Relaxed structures: BiGa on amorphous Al2O3

The learned potential PET-MAD made the oxide and the electrode by melting and quenching. DFT then relaxed the atoms toward forces of 0.1 eV/Å.

A periodic stack of oxide and electrode (Al58Bi23Ga22O87), relaxed in r2SCAN:
190
Lattice="10.5 0 0 0 10.5 0 0 0 28.4477" pbc="T T T"
O 8.729 2.43 0.162
O 4.244 10.277 0.168
Al 1.383 3.129 0.289
O 0.622 6.689 0.281
O 6.287 6.706 0.419
O 8.706 8.35 0.41
Al 8.26 10.141 0.508
O 3.143 2.549 0.609
O 8.857 5.836 0.567
Al 4.518 1.363 0.691
O 0.004 3.971 1.129
Al 4.984 5.769 1.147
O 0.766 1.423 1.161
Al 7.345 7.726 1.343
O 1.92 9.097 1.318
O 3.369 6.408 1.42
O 6.821 9.356 1.564
Al 10.304 5.671 1.694
Al 9.063 2.355 1.931
O 8.468 0.641 1.998
O 5.679 1.392 2.037
O 7.73 3.434 2.502
O 5.636 5 2.555
Al 6.761 0.066 2.814
Al 0.775 1.058 2.875
O 0.975 6.315 2.887
Al 2.68 6.527 3.023
O 7.251 7.011 2.958
Al 1.968 9.382 2.965
Al 7.521 5.152 3.125
Al 6.314 2.583 3.197
O 9.28 5.5 3.307
O 10.247 2.37 3.389
O 0.268 9.904 3.448
O 2.43 0.576 3.454
O 2.728 8.094 3.877
O 3.186 5.178 3.982
O 5.9 9.414 4.117
O 7.091 1.26 4.152
O 4.968 3.046 4.184
Al 4.986 4.862 4.302
Al 6.447 7.723 4.349
Al 0.011 6.158 4.402
O 6.897 4.678 4.726
O 5.167 6.616 4.867
Al 0.04 3.03 5.058
Al 10.487 9.451 5.143
O 0.325 7.696 5.25
Al 2.46 0.845 5.258
O 0.716 4.738 5.268
O 1.48 2.207 5.513
Al 2.509 4.9 5.628
Al 2.372 8.188 5.671
Al 5.199 10.009 5.703
O 4.159 0.972 5.774
Al 7.745 1.28 5.802
O 8.946 2.713 5.774
O 7.494 7.799 5.759
O 1.643 9.827 5.795
Al 4.861 2.647 5.926
O 9.105 10.247 5.891
Al 7.679 3.956 6.157
O 4.023 4.184 6.181
O 4.117 8.696 6.227
O 2.755 6.562 6.338
O 6.548 2.594 6.484
Al 4.526 6.951 6.514
O 6.69 10.418 6.573
Al 7.958 9.204 6.777
O 8.275 5.247 7.072
Al 7.459 6.716 7.299
O 5.741 6.599 7.662
O 8.172 8.129 8.126
Bi 3.004 2.795 9.352
Bi 10.323 3.268 9.727
Ga 5.742 6.511 9.923
Bi 7.241 0.486 10.12
Ga 7.713 8.26 10.135
Bi 4.595 9.348 10.132
Bi 6.925 3.869 10.216
Ga 3.396 5.457 10.504
Bi 0.579 9.5 10.451
Bi 0.52 6.115 10.584
Ga 2.628 0.764 11.327
Ga 4.551 2.992 11.645
Ga 10.246 1.431 11.738
Ga 8.619 6.928 12.201
Bi 7.563 1.075 13.08
Bi 4.767 8.275 13.065
Ga 1.709 8.492 13.084
Bi 7.369 4.648 13.205
Ga 1.236 5.454 13.233
Ga 4.419 0.98 13.318
Bi 4.051 5.082 13.524
Ga 7.722 8.771 13.678
Ga 10.209 10.031 13.771
Bi 1.346 2.038 13.921
Ga 9.892 4.223 14.395
Ga 10.341 7.336 14.515
Ga 3.094 9.946 14.967
Ga 8.088 9.402 16.104
Ga 10.212 0.966 16.195
Bi 3.578 7.288 16.187
Bi 4.765 2.279 16.273
Bi 9.642 3.622 17.208
Bi 9.729 6.953 17.318
Ga 2.105 0.298 17.498
Ga 6.866 3.604 17.619
Bi 6.266 7.091 17.692
Bi 2.485 3.819 17.863
Bi 6.188 0.098 17.99
Bi 9.7 9.879 18.368
Ga 1.81 6.567 18.591
Ga 4.976 4.748 18.794
Bi 3.559 8.85 18.865
Ga 7.247 2.176 19.742
Bi 2.093 1.754 20.072
O 1.862 6.392 20.657
O 4.75 5.156 20.836
O 9.586 7.567 21.034
Bi 9.733 1.676 21.08
O 5.897 1.869 21.314
Al 3.347 5.996 21.533
Al 6.245 5.37 21.749
Al 0.482 6.836 21.684
O 6.757 7.003 21.734
O 7.441 4.092 21.937
Al 8.279 7.946 22.044
O 7.214 9.377 22.022
Al 6.479 0.437 22.208
Al 9.187 3.945 22.455
O 4.043 7.384 22.501
Al 5.639 8.297 22.548
O 10.398 5.286 22.588
Al 6.009 2.956 22.771
O 5.01 10.028 22.837
O 2.627 5.381 23.057
O 1.149 7.772 23.072
O 7.095 1.603 23.447
O 5.62 4.72 23.396
O 8.84 7.643 23.759
O 4.554 2.191 23.898
Al 1.112 5.024 23.878
Al 2.713 7.116 23.874
O 6.185 7.691 24.138
Al 4.167 0.215 24.169
O 9.152 3.527 24.195
Al 5.571 6.06 24.543
O 2.518 0.851 24.568
Al 2.87 2.613 24.588
O 1.316 3.419 24.609
Al 10.455 7.64 24.587
Al 8.16 2.195 24.673
O 3.153 8.881 24.918
O 1.185 6.386 25.025
O 3.976 6.448 25.155
Al 7.708 7.674 25.2
O 0.21 9.38 25.164
Al 1.828 9.97 25.436
O 9.486 1.379 25.497
O 5.106 0.391 25.673
O 7.74 9.483 25.663
Al 10.448 3.011 25.785
Al 5.219 2.149 25.856
O 6.941 2.486 25.906
O 6.802 6.079 25.853
O 3.737 3.134 26.033
Al 9.329 10.174 26
O 9.288 7.402 26.224
Al 4.07 7.875 26.152
Al 6.267 9.933 26.63
O 9.848 4.32 26.72
O 5.554 8.396 26.779
O 0.925 2.257 27.194
O 1.87 10.201 27.188
Al 6.432 5.58 27.472
O 2.98 7.712 27.529
Al 7.141 2.342 27.738
Al 3.773 3.633 27.735
O 9.677 10.347 27.735
O 7.099 0.464 27.81
O 5.286 2.336 27.794
O 7.261 4.154 27.902
Al 9.603 7.133 27.926
Al 0.649 0.711 27.999
O 2.245 4.589 28.017
O 4.78 5.053 27.973
Al 9.035 4.182 28.209
Al 2.278 6.31 28.36
Al 2.878 9.305 28.382

A periodic stack of oxide and electrode (Al58Bi23Ga22O87), relaxed in r2SCAN:
190
Lattice="10.5 0 0 0 10.5 0 0 0 28.4193" pbc="T T T"
O 6.991 2.597 0.241
O 2.155 1.754 0.289
O 6.685 7.656 0.541
Al 8.106 1.313 0.774
O 2.019 9.767 0.829
Al 1.964 7.939 0.909
Al 0.149 9.974 0.967
O 0.026 3.259 1.143
O 4.921 3.677 1.059
Al 6.712 4.292 1.094
O 3.9 7.955 1.072
Al 1.202 4.754 1.302
Al 2.221 0.804 1.745
O 0.222 8.31 1.684
O 1.958 6.418 1.838
O 10.139 5.432 2.035
O 6.239 5.698 2.215
Al 6.968 7.288 2.32
O 0.605 0.557 2.441
O 8.402 0.808 2.374
Al 9.456 3.853 2.39
Al 3.898 3.36 2.479
O 7.72 3.861 2.463
O 2.362 4.15 2.521
O 3.479 1.573 2.82
Al 10.283 7.011 2.776
Al 4.183 8.066 2.818
O 5.898 8.464 3.109
O 8.535 7.356 3.164
Al 9.729 1.076 3.446
Al 2.302 5.683 3.575
O 3.423 9.437 3.696
O 9.771 2.84 3.803
Al 6.504 4.642 3.783
O 4.783 3.946 3.89
O 3.797 6.691 3.885
O 0.885 6.661 4.145
Al 3.999 0.596 4.202
O 5.749 0.46 4.576
Al 6.152 9.226 4.734
O 6.556 6.232 4.762
O 7.158 3.382 4.926
O 9.017 5.316 4.938
O 9.62 0.303 5.024
O 2.212 4.522 5.02
Al 8.275 6.92 4.977
Al 8.907 3.643 5.18
Al 4.911 6.602 5.367
O 7.629 8.712 5.419
Al 3.154 9.004 5.533
Al 6.388 1.929 5.56
Al 3.824 3.941 5.671
O 4.857 8.388 5.686
O 3.146 0.291 5.764
Al 0.761 6.877 5.926
O 9.699 7.674 5.925
O 4.729 2.375 5.989
Al 9.192 9.342 6.051
O 2.028 8 6.245
O 10.078 2.909 6.377
Al 1.147 3.892 6.357
O 4.465 5.349 6.405
Al 9.336 1.255 6.641
O 7.631 1.485 6.622
O 2.513 2.952 6.904
Al 3.508 1.524 7.037
O 0.65 5.447 7.031
O 9.617 10.258 7.474
Ga 10.265 5.384 8.817
Bi 5.104 0.504 9.048
Bi 7.392 5.377 9.012
Bi 0.605 9.931 9.889
Bi 3.973 6.067 10.026
Ga 0.905 7.275 10.001
Bi 0.367 2.699 10.071
Ga 4.732 3.339 10.499
Bi 7.451 2.758 10.692
Ga 2.92 1.741 10.827
Bi 3.617 9.28 10.993
Ga 1.459 5.043 11.187
Ga 7.241 6.553 11.424
Bi 7.136 9.386 11.532
Ga 9.752 8.467 11.908
Ga 4.862 5.779 12.764
Bi 9.867 5.857 13.203
Bi 10.048 2.284 13.272
Ga 7.211 4.569 13.263
Ga 2.464 5.275 13.628
Bi 3.611 2.253 13.725
Bi 0.289 9.818 14.036
Ga 2.96 7.744 14.277
Bi 6.035 8.988 14.414
Bi 6.653 1.927 14.493
Ga 6.236 6.102 15.022
Ga 3.11 10.179 14.966
Ga 1.425 3.197 15.156
Ga 9.234 2.81 15.948
Ga 1.982 5.693 16.173
Bi 9.827 6.638 16.509
Ga 9.467 9.664 16.473
Ga 3.023 8.146 17.093
Ga 6.995 9.558 17.171
Bi 6.129 1.78 17.633
Ga 1.522 2.753 17.625
Ga 8.48 4.406 17.746
Bi 5.744 5.194 17.686
Bi 3.237 0.706 18.149
Bi 9.651 1.38 18.329
Bi 5.3 8.1 18.718
Bi 0.786 8.668 18.681
Bi 2.632 5.011 18.759
Ga 8.28 8.21 19.268
Bi 9.921 5.691 19.646
Al 3.245 0.719 21.157
O 4.594 1.979 21.264
O 7.805 8.584 21.278
O 7.511 1.068 21.455
O 2.099 9.959 21.482
O 9.947 3.534 21.65
O 2.209 2.207 21.764
O 4.601 4.644 21.755
O 9.927 0.792 21.853
Al 8.868 2.209 21.968
Al 8.562 10.052 22.006
O 4.725 10.159 22.018
Al 5.839 1.065 22.07
Al 3.675 3.245 22.136
Al 0.988 3.313 22.434
Al 7.325 7.316 22.396
Al 0.701 10.207 22.398
O 5.505 7.377 22.483
O 7.231 5.489 22.726
O 9.999 8.949 22.73
O 2.146 4.587 22.809
Al 5.415 5.63 22.813
Al 4.582 8.789 23.069
O 8.298 2.731 23.611
O 6.024 1.614 23.714
O 8.095 10.263 23.717
Al 8.123 4.488 23.937
O 3.87 3.08 23.996
O 7.906 7.642 24.012
O 1.029 0.115 24.14
O 0.595 2.895 24.175
Al 3.136 4.663 24.245
O 3.149 8.717 24.185
Al 9.192 8.864 24.344
O 4.692 5.569 24.484
Al 7.629 1.258 24.599
O 5.519 9.106 24.574
O 9.536 5.111 24.808
Al 1.654 9.201 24.987
Al 0.353 1.427 25.101
Al 4.985 2.139 25.074
Al 0.444 4.227 25.331
O 0.194 8.268 25.29
Al 6.846 8.252 25.299
O 7.206 4.58 25.487
O 2.019 5.086 25.572
Al 4.091 9.56 25.603
O 3.92 0.848 25.652
O 9.231 0.993 25.662
O 6.495 1.256 26.039
O 8.215 9.068 26.034
Al 5.561 5.247 26.069
O 6.445 6.926 26.414
O 1.329 1.736 26.502
O 4.983 3.514 26.486
O 2.47 9.639 26.492
Al 8.684 4.806 26.573
O 10.062 3.683 26.817
Al 0.015 7.743 26.984
O 9.231 6.538 27.144
O 5.118 9.127 27.082
Al 8.938 10.388 27.084
Al 2.797 0.874 27.181
Al 2.515 5.688 27.222
O 4.254 6.16 27.276
Al 5.955 0.191 27.351
O 1.572 7.18 27.662
Al 7.616 6.818 27.757
O 10.105 9.228 27.804
Al 0.593 2.569 28.018
Al 5.285 2.7 28.048
O 4.598 1.089 28.078
O 1.813 4.412 28.126
O 7.447 5.08 28.061
Al 4.995 7.644 28.106
O 7.475 10.485 28.18
O 9.766 1.062 28.392

A periodic stack of oxide and electrode (Al58Bi23Ga22O87), relaxed in r2SCAN:
190
Lattice="10.5 0 0 0 10.5 0 0 0 28.8046" pbc="T T T"
O 8.691 8.926 0.225
O 6.435 0.568 0.422
O 0.958 1.166 0.397
O 8.611 2.403 0.573
O 6.106 7.934 0.57
Al 6.825 6.368 0.775
Al 6.999 9.399 0.797
Al 9.763 7.667 0.901
Al 10.138 1.918 1.25
Al 2.462 1.896 1.417
Al 3.739 6.487 1.384
O 5.309 5.509 1.458
Al 2.269 9.186 1.629
O 8.389 6.802 1.724
Al 7.446 1.418 1.826
O 0.761 8.106 1.875
O 3.488 3.235 2.116
O 6.345 2.678 2.278
O 3.559 8.097 2.309
O 2.598 0.32 2.351
O 0.937 2.587 2.409
Al 5.183 3.915 2.448
O 2.449 5.688 2.392
O 7.249 10.1 2.452
O 9.211 1.29 2.656
Al 1.29 6.821 3.129
Al 8.521 6.431 3.422
Al 2.749 4.111 3.507
O 10.268 6.035 3.595
Al 10.448 1.866 3.755
O 4.456 4.651 3.941
O 7.549 5.098 3.927
Al 7.144 9.416 4.039
Al 2.614 0.732 4.085
Al 3.878 8.251 4.146
O 8.361 8.043 4.237
O 5.737 8.382 4.343
O 1.971 7.863 4.387
O 2.966 2.407 4.527
O 0.887 0.579 4.587
O 3.632 9.97 4.745
O 9.963 3.179 4.753
O 1.713 4.878 4.792
Al 10.432 4.898 5.034
O 7.16 0.193 5.335
Al 4.643 5.305 5.548
O 4.112 7.014 5.513
O 5.687 2.898 5.698
Al 7.564 4.818 5.652
O 9.077 5.907 5.897
Al 8.871 7.699 5.918
Al 4.001 2.623 5.997
Al 5.757 7.646 6.047
Al 1.506 7.941 6.11
O 10.312 8.671 6.126
O 6.206 5.838 6.21
Al 0.479 10.364 6.217
Al 6.942 1.888 6.32
O 8.099 3.279 6.494
Al 9.823 2.791 6.55
O 3.589 4.29 6.591
Al 1.943 4.92 6.648
Al 3.688 10.126 6.56
O 7.415 8.274 6.73
O 2.019 9.535 6.758
O 10.08 1.14 6.897
O 0.415 4.102 6.863
O 5.116 9.162 6.939
O 3.679 1.265 6.969
O 1.632 6.547 7.04
Al 6.746 9.924 6.964
O 6.88 0.918 7.765
Bi 4.981 7.278 9.725
Bi 0.917 8.038 9.799
Bi 1.797 0.959 9.888
Ga 8.133 6.608 9.972
Bi 5.808 4.044 10.116
Bi 2.23 4.266 10.138
Ga 8.801 8.886 10.738
Bi 8.267 1.187 10.751
Bi 4.789 1.037 10.9
Ga 8.42 4.261 11.192
Ga 0.235 5.67 11.439
Ga 6.167 9.037 11.439
Ga 0.244 2.698 11.583
Ga 2.937 7.598 11.58
Ga 4.282 5.269 12.041
Ga 0.506 10.154 12.046
Ga 7.853 6.936 12.676
Ga 7.664 4.468 13.785
Bi 3.681 1.204 13.856
Ga 0.495 6.02 13.905
Bi 8.048 1.19 13.964
Ga 0.814 2.278 13.973
Ga 5.477 5.824 14.299
Bi 2.708 8.183 14.264
Bi 6.134 8.801 14.334
Ga 5.818 2.827 14.679
Ga 0.729 10.382 14.735
Bi 9.337 8.209 14.805
Bi 2.976 4.422 14.944
Bi 9.838 4.075 15.61
Ga 5.046 5.995 16.986
Ga 5.565 3.039 17.109
Bi 3.594 8.725 17.339
Ga 9.118 7.293 17.475
Bi 7.718 1.188 17.554
Bi 0.998 0.623 17.801
Ga 3.311 4.191 17.995
Bi 7.584 4.859 18.322
Bi 4.052 1.205 18.539
Bi 0.62 4.732 18.538
Bi 0.942 8.131 18.769
Ga 9.733 2.237 19.096
Bi 7.748 9.109 19.051
Ga 5.267 7.985 19.237
Bi 4.972 5.439 19.993
O 9.247 1.551 20.877
Al 8.638 10.352 21.463
O 10.322 9.723 21.848
Al 8.254 2.51 21.982
O 2.751 10.146 22.016
O 7.031 3.773 22.108
O 3.277 6.963 22.141
O 6.841 6.362 22.228
O 4.876 1.761 22.254
O 1.433 2.07 22.335
O 5.35 9.176 22.316
Al 1.173 0.206 22.43
O 7.455 0.93 22.398
O 9.652 6.479 22.497
Al 3.557 8.663 22.52
O 9.394 3.72 22.642
O 3.68 3.947 22.582
O 8.152 8.885 22.602
Al 3.187 2.134 22.689
Al 5.433 3.432 22.711
Al 8.201 5.327 22.687
Al 9.807 8.22 22.733
Al 5.82 0.352 22.829
Al 6.637 7.978 22.755
Al 2.955 5.555 23.113
Al 0.532 3.424 23.195
O 1.245 5.058 23.461
O 0.318 7.909 24.212
O 0.984 10.478 24.159
Al 10.369 6.136 24.259
O 3.278 8.498 24.282
O 3.169 1.746 24.421
O 5.591 3.313 24.475
O 8.444 5.71 24.487
O 6.217 7.823 24.506
O 5.586 0.386 24.554
O 3.879 5.796 24.656
O 0.535 2.797 24.833
Al 4.519 7.442 25.131
Al 1.638 8.918 25.096
Al 1.645 1.236 25.235
Al 4.732 1.879 25.33
Al 4.933 4.607 25.542
Al 7.298 6.695 25.453
O 0.2 5.579 26.004
O 5.928 5.874 26.138
Al 5.74 9.947 26.107
O 2.225 10.245 26.246
O 4.02 3.354 26.353
Al 0.417 3.693 26.403
O 1.978 7.629 26.453
O 8.516 7.285 26.623
O 4.629 8.544 26.574
O 7.314 9.715 26.685
O 4.964 0.883 26.815
O 1.443 2.027 26.887
O 10.312 9.827 27.107
O 9.339 3.907 27.206
Al 8.784 9.04 27.207
Al 9.251 5.779 27.341
Al 2.807 3.014 27.52
Al 1.505 6.234 27.488
O 1.75 4.432 27.562
Al 3.157 8.386 27.559
Al 1.234 0.137 27.715
O 6.322 3.046 27.896
Al 7.902 3.562 28.236
Al 5.383 1.674 28.324
O 7.798 5.356 28.472
O 10.463 6.576 28.45
O 3.027 6.831 28.575
O 2.392 9.498 28.712
O 3.573 2.016 28.759

A periodic stack of oxide and electrode (Al58Bi23Ga22O87), relaxed in r2SCAN:
190
Lattice="10.5 0 0 0 10.5 0 0 0 28.2963" pbc="T T T"
O 7.686 2.745 0.091
O 8.605 5.361 0.086
O 7.953 10.498 0.237
Al 4.578 4.784 0.42
O 5.022 3.003 0.604
O 5.597 6.145 0.704
Al 7.366 6.599 0.667
O 2.868 4.91 0.915
O 4.224 0.376 1.093
O 3.435 8.134 1.083
Al 1.778 7.215 1.209
Al 0.468 1.704 1.337
O 0.345 5.946 1.302
Al 2.597 9.793 1.294
Al 6.594 2.84 1.52
O 6.802 8.127 1.592
O 1.279 3.128 1.844
Al 5.046 7.691 1.847
Al 8.211 0.291 1.912
O 1.132 8.77 1.927
O 1.817 0.742 2.023
O 6.687 1.181 2.337
O 9.535 1.439 2.359
O 8.046 6.219 2.378
Al 1.802 4.745 2.454
Al 5.082 0.425 2.636
O 8.895 9.397 2.64
O 6.399 4.07 2.68
Al 9.76 5.893 2.754
O 2.264 6.472 2.813
Al 7.971 7.947 3.008
O 5.018 9.222 3.021
Al 2.429 2.149 3.086
O 4.918 6.646 3.379
Al 0.136 8.855 3.447
O 2.999 3.83 3.488
O 4.021 1.403 3.652
O 0.28 4.79 3.66
Al 6.182 5.384 3.802
O 9.668 7.372 3.75
Al 10.055 1.327 4.052
O 1.192 1.877 4.348
Al 3.064 6.985 4.291
O 7.169 8.013 4.63
O 10.245 10.174 4.624
O 1.553 8.226 4.747
Al 5.557 8.8 4.674
O 8.708 1.913 5.027
Al 3.577 4.223 5.112
O 7.571 5.406 5.067
O 5.778 0.025 5.183
O 5.233 4.738 5.255
Al 4.4 1.384 5.45
Al 0.716 4.926 5.37
O 2.448 5.594 5.38
O 4.021 8.188 5.354
Al 7.154 1.108 5.687
Al 8.41 6.942 5.768
O 5.964 2.373 5.865
O 2.935 0.371 6.022
O 3.264 2.756 6.005
Al 2.67 9.15 6.012
Al 1.673 1.857 6.102
Al 6.735 4.049 6.05
O 10.193 6.133 6.095
O 0.552 3.45 6.291
Al 0.526 7.665 6.264
O 9.449 8.429 6.369
Al 9.632 10.164 6.357
Al 9.525 2.588 6.636
O 0.126 1.097 6.826
O 8.061 0.259 6.881
O 8.074 3.463 7.056
O 1.652 8.512 7.251
Bi 7.245 7.037 8.511
Ga 7.555 0.3 8.945
Bi 5.269 9.276 9.118
Ga 7.678 2.867 9.183
Ga 6.164 4.754 9.747
Ga 10.082 3.343 9.856
Bi 1.779 9.102 9.871
Ga 9.496 9.57 9.927
Bi 1.913 1.893 10.009
Bi 1.206 5.748 9.962
Ga 3.751 4.1 10.37
Ga 8.867 6.851 10.945
Ga 5.349 5.979 11.986
Ga 7.788 4.794 12.07
Bi 5.469 8.989 12.149
Bi 5.398 2.032 12.192
Bi 8.935 2.104 12.416
Ga 2.788 6.165 12.477
Bi 8.663 9.233 12.616
Ga 0.556 4.72 12.706
Ga 1.294 1.875 12.861
Bi 1.683 9.032 12.969
Ga 3.092 3.656 13.404
Ga 3.475 0.587 13.684
Ga 6.455 5.527 14.329
Bi 9.367 6.576 14.488
Ga 7.021 2.182 14.613
Bi 2.351 6.825 15.345
Bi 5.351 7.828 15.482
Bi 10.361 1.128 15.848
Ga 3.552 3.862 15.868
Ga 7.501 0.009 16.151
Bi 4.486 0.85 16.295
Ga 6.069 3.91 16.273
Ga 9.93 8.698 16.287
Bi 9.843 4.294 16.746
Bi 2.01 1.273 18.045
Bi 2.043 4.745 18.09
Bi 8.454 1.764 18.333
Bi 1.576 8.176 18.311
Bi 4.959 7.775 18.481
Bi 8.104 8.402 18.559
Ga 8.5 5.652 18.709
Bi 5.777 4.806 18.846
Ga 10.141 10.219 19.239
O 9.388 5.486 20.535
O 10.408 0.07 21.22
O 2.783 0.047 21.445
Al 10.193 6.808 21.487
Al 8.934 4.247 21.695
O 1.184 7.87 21.723
Al 1.315 9.658 21.739
O 7.703 1.306 21.792
O 10.09 2.906 22.003
O 7.229 3.97 22.028
Al 9.382 1.206 22.061
O 4.819 2.494 22.197
Al 3.402 1.382 22.296
O 0.818 5.522 22.346
O 8.992 7.747 22.285
Al 6.562 2.38 22.47
O 6.201 6.859 22.569
O 2.463 2.892 22.663
Al 0.967 3.781 22.782
Al 2.007 6.778 22.988
O 3.351 5.5 23.144
Al 4.016 3.833 23.208
O 3.469 7.93 23.226
Al 7.534 7.963 23.169
O 8.935 5.117 23.284
Al 7.132 5.398 23.257
Al 4.719 6.65 23.569
O 1.395 9.902 23.561
O 9.35 0.682 23.82
O 5.601 4.695 23.845
O 6.983 9.428 23.826
O 3.893 0.531 23.871
Al 3.089 9.462 23.962
O 6.473 1.717 24.229
Al 7.655 0.364 24.424
O 0.571 4.09 24.471
Al 10.125 5.675 24.517
O 7.641 6.767 24.553
O 0.964 6.987 24.614
Al 0.285 0.167 24.675
O 4.134 3.177 24.919
Al 4.831 1.571 24.961
O 5.031 6.559 25.371
O 0.9 1.594 25.589
Al 4.991 4.69 25.631
O 2.976 8.875 25.645
Al 0.14 3.213 25.907
Al 6.728 6.696 26.024
O 9.503 5.441 26.143
Al 1.338 8.086 26.058
O 0.442 9.656 26.113
O 7.868 0.177 26.188
O 8.973 2.793 26.311
O 6.629 4.872 26.462
O 4.537 0.897 26.58
Al 3.963 9.638 26.914
Al 1.246 0.664 27.093
Al 8.134 4.179 27.131
O 3.913 4.56 27.058
O 5.505 9.042 27.223
O 0.769 4.178 27.309
O 7.57 7.587 27.341
Al 8.545 1.375 27.443
Al 7.184 9.379 27.367
O 1.114 7.135 27.57
O 2.47 2.148 27.784
Al 2.39 3.915 27.8
Al 10.344 5.745 27.766
O 2.426 10.044 27.816
O 10.348 1.209 28.068
Al 4.117 1.64 28.159

A periodic stack of oxide and electrode (Al58Bi23Ga22O87), relaxed in r2SCAN:
190
Lattice="10.5 0 0 0 10.5 0 0 0 27.7132" pbc="T T T"
Al 9.83 3.468 0.313
O 1.861 6.082 0.448
O 6.845 5.813 0.575
Al 0.208 6.484 0.58
O 1.124 3.357 0.968
O 4.221 1.806 1.091
O 9.029 2.02 1.101
O 4.06 4.724 1.109
O 9.781 5.078 1.213
O 2.441 9.699 1.242
O 6.618 0.328 1.319
O 6.468 3.329 1.267
Al 4.836 10.496 1.363
Al 9.903 0.485 1.474
Al 7.213 9.129 1.643
Al 7.351 1.871 1.654
O 0.21 7.855 1.759
O 5.434 8.735 1.85
Al 4.804 3.284 1.898
Al 2.765 5.676 1.865
O 0.82 1.165 2.191
Al 6.906 6.024 2.339
Al 1.766 8.477 2.315
O 8.89 9.746 2.269
O 7.731 7.587 2.527
O 3.03 7.306 2.606
Al 1.294 3.005 2.7
Al 2.384 0.486 2.766
Al 9.51 4.856 2.958
Al 9.373 8.047 3.038
O 4.151 0.126 3.059
Al 4.67 7.785 3.144
O 7.792 4.734 3.172
O 2.073 4.768 3.228
O 5.42 6.189 3.278
O 7.399 1.981 3.372
O 2.561 2.112 3.554
O 10.274 3.402 3.568
O 5.252 3.542 3.588
O 9.856 6.362 3.647
O 1.54 9.622 3.666
Al 7.045 3.539 4.284
Al 4.795 4.9 4.69
O 9.815 8.488 4.736
O 4.75 8.645 4.703
Al 4.849 10.439 4.697
O 9.641 0.729 4.802
Al 7.883 1.079 4.81
Al 2.254 5.272 5.038
Al 0.319 9.888 5.01
Al 10.04 2.48 5.119
O 6.457 0.255 5.196
O 3.73 6.301 5.234
Al 2.713 2.323 5.318
Al 9.986 6.785 5.371
O 8.304 2.77 5.471
O 3.392 3.933 5.474
O 6.337 4.676 5.539
O 3.586 0.764 5.732
O 1.076 2.541 5.85
O 0.965 6.04 5.811
Al 4.462 7.638 6.144
O 8.619 6.354 6.274
O 1.146 9.965 6.478
Al 7.082 5.808 6.678
Al 2.723 10.262 6.999
O 5.783 6.935 7.053
O 3.669 8.77 7.241
Bi 10.383 4.819 8.633
Bi 6.759 1.681 8.808
Ga 7.43 4.393 8.905
Bi 2.838 1.838 9.069
Ga 5.748 6.362 9.134
Ga 3.747 8.3 9.196
Bi 3.094 5.445 9.594
Bi 8.475 9.141 9.744
Bi 1.464 9.561 10.017
Ga 5.841 9.031 10.447
Ga 8.795 2.505 10.534
Ga 0.809 2.866 10.643
Ga 5.051 2.025 10.919
Bi 10.04 6.67 10.984
Ga 9.732 0.257 11.623
Ga 3.769 10.34 11.568
Bi 7.684 4.783 11.697
Ga 5.011 3.88 12.687
Bi 3.212 6.066 12.658
Ga 1.764 3.621 12.779
Ga 5.328 8.29 12.886
Ga 0.694 9.572 13.487
Bi 6.963 0.347 13.845
Ga 3.485 2.099 13.919
Ga 9.735 1.074 14.225
Bi 3.355 9.892 14.394
Ga 7.4 4.621 14.598
Bi 10.238 7.179 14.632
Bi 10.318 3.721 14.72
Bi 7.151 7.358 14.927
Ga 5.871 2.747 14.97
Ga 10.291 9.822 16.044
Bi 3.122 5.663 16.153
Ga 6.624 0.254 16.513
Bi 4.86 3.149 17.647
Bi 1.199 3.476 17.559
Ga 7.475 7.847 17.785
Bi 1.526 0.213 17.949
Ga 9.232 6.119 17.874
Bi 1.272 7.365 17.971
Bi 8.516 3.365 18.066
Bi 4.597 7.238 18.26
Bi 8.628 10.407 18.326
Bi 4.618 10.48 18.269
Ga 6.608 5.274 18.824
O 2.256 3.78 20.388
O 6.855 5.109 20.794
O 3.511 8.617 20.901
Al 8.534 4.268 20.976
O 6.587 10.147 21.224
Al 2.281 5.262 21.278
O 9.144 8.206 21.25
Al 1.444 2.631 21.385
O 8.028 2.579 21.426
O 10.336 3.479 21.464
O 1.345 6.825 21.458
O 6.026 7.728 21.547
Al 4.972 9.285 21.498
O 0.475 1.101 21.7
Al 5.64 5.998 21.748
Al 7.567 8.684 21.655
O 3.919 5.608 21.841
Al 6.956 1.254 21.94
Al 10.155 7.114 22.1
O 9.309 5.53 22.159
Al 2.565 8.002 22.19
Al 9.504 1.956 22.28
O 2.568 1.876 22.697
O 5.609 1.957 22.662
O 8.436 0.61 22.876
Al 1.49 0.477 23.004
O 1.688 4.713 22.983
O 1.535 9.223 22.951
O 4.429 9.973 22.994
Al 10.412 4.45 23.163
Al 4.137 2.161 23.49
O 6.095 5.878 23.526
O 7.553 8.605 23.454
O 3.132 7.195 23.686
O 9.962 2.826 23.771
Al 3.184 5.347 23.773
O 4.308 3.894 23.947
O 10.393 7.41 23.936
Al 6.494 7.462 24.248
Al 8.233 10.063 24.27
Al 5.935 4.363 24.5
O 0.719 0.287 24.608
O 7.329 3.28 24.588
Al 0.766 8.921 24.575
Al 5.02 10.133 24.588
O 9.739 5.013 24.815
O 6.688 0.123 24.947
O 4.228 1.205 25.043
O 5.154 8.367 24.999
Al 9.345 6.651 25.234
Al 9.141 3.349 25.287
O 9.394 9.209 25.311
Al 7.1 1.739 25.482
O 3.083 5.7 25.54
Al 3.576 7.464 25.495
O 8.814 1.389 25.628
O 7.532 6.895 25.59
O 2.207 8.73 25.894
Al 0.01 0.95 26.123
O 5.663 4.763 26.218
O 0.175 2.83 26.457
O 3.377 3.268 26.729
Al 4.428 1.74 26.85
O 6.123 2.264 26.782
O 1.766 0.974 26.911
O 8.46 3.874 26.93
Al 3.989 5.1 26.949
O 9.921 7.211 26.877
O 4.629 6.966 27.016
Al 9.128 8.839 27.013
Al 6.437 7.095 27.121
Al 1.818 2.714 27.211
Al 2.604 9.951 27.196
O 4.325 10.393 27.265
Al 6.792 4.106 27.428
O 10.037 10.274 27.545
O 7.502 8.537 27.657
